Relaxed structures: Fm-3m KCl(110) on Fm-3m Mg2Ge(110)

1 cell of KCl(110) on 1 of Mg2Ge(110), with [1-10] along [1-10]; the film is strained by +1.6% and +1.6% in the plane and −1.1% along its normal. The learned potential PET-MAD placed the film on the substrate, for up to three pairs of terminations. DFT then relaxed up to 6 Å on each side of the interface, with the rest of the substrate held and the rest of the film rigid, and the same atoms of each slab alone.

The interface (9 Cl, 10 Ge, 9 K and 20 Mg atoms), relaxed in r2SCAN+rVV10:
48
Lattice="4.4848 0 0 0 6.3425 0 0 0 53.76" pbc="T T F"
Ge 2.243 3.172 6.849
Mg 0.001 1.714 6.942
Mg 0.001 4.628 6.944
Ge 0 0 9.065
Mg 2.243 1.612 9.096
Mg 2.244 4.731 9.095
Mg 0 1.586 11.362
Ge 2.242 3.171 11.362
Mg 0 4.757 11.362
Ge 0 0 13.605
Mg 2.242 1.586 13.605
Mg 2.242 4.757 13.605
Mg 0 1.586 15.847
Ge 2.242 3.171 15.847
Mg 0 4.757 15.847
Ge 0 0 18.089
Mg 2.242 1.586 18.089
Mg 2.242 4.757 18.089
Mg 0 1.586 20.332
Ge 2.242 3.171 20.332
Mg 0 4.757 20.332
Mg 2.242 1.578 22.576
Mg 2.242 4.763 22.576
Ge 4.484 6.342 22.563
Mg 4.483 1.556 24.843
Ge 2.241 3.169 24.828
Mg 4.483 4.782 24.842
Mg 2.24 1.537 26.969
Mg 2.24 4.803 26.964
Ge 4.482 6.34 27.154
Cl 2.234 3.163 29.15
K 2.224 6.332 29.912
K 4.471 3.148 31.464
Cl 4.466 6.316 31.92
Cl 2.225 3.136 33.764
K 2.223 6.306 33.978
K 4.465 3.129 36.061
Cl 4.465 6.301 36.061
Cl 2.223 3.129 38.243
K 2.223 6.301 38.243
K 4.465 3.129 40.426
Cl 4.465 6.301 40.426
Cl 2.223 3.129 42.608
K 2.223 6.301 42.608
K 4.469 3.132 44.829
Cl 4.464 6.302 44.822
Cl 2.23 3.125 46.918
K 2.219 6.298 46.865

The strained slab of Fm-3m KCl(110) alone (9 Cl and 9 K atoms), relaxed in r2SCAN+rVV10:
18
Lattice="4.4848 0 0 0 6.3425 0 0 0 30.72" pbc="T T F"
Cl 2.217 3.104 6.687
K 2.211 6.277 6.751
K 4.457 3.108 8.775
Cl 4.453 6.28 8.802
Cl 2.213 3.11 10.999
K 2.212 6.28 11.012
K 4.455 3.11 13.176
Cl 4.455 6.282 13.176
Cl 2.212 3.11 15.358
K 2.212 6.282 15.358
K 4.455 3.11 17.541
Cl 4.455 6.282 17.541
Cl 2.212 3.11 19.723
K 2.212 6.282 19.723
K 4.459 3.113 21.944
Cl 4.454 6.283 21.936
Cl 2.22 3.106 24.033
K 2.209 6.279 23.98
